Relaxed crystal structures

CaAl2O4 (P21/m), relaxed in r2SCAN+rVV10:
{"group": "P2_1/m", "cell": {"a": 5.547, "b": 3.748, "c": 7.031, "beta": 101.4}, "sites": [["Ca", "2e", 0.2313, 0.25, 0.4285], ["Al", "2e", 0.3463, 0.25, 0.871], ["Al", "2e", 0.8441, 0.25, 0.8875], ["O", "2e", 0.0422, 0.25, 0.6964], ["O", "2e", 0.1435, 0.25, 0.0748], ["O", "2e", 0.5568, 0.25, 0.6929], ["O", "2e", 0.6422, 0.25, 0.0721]]}
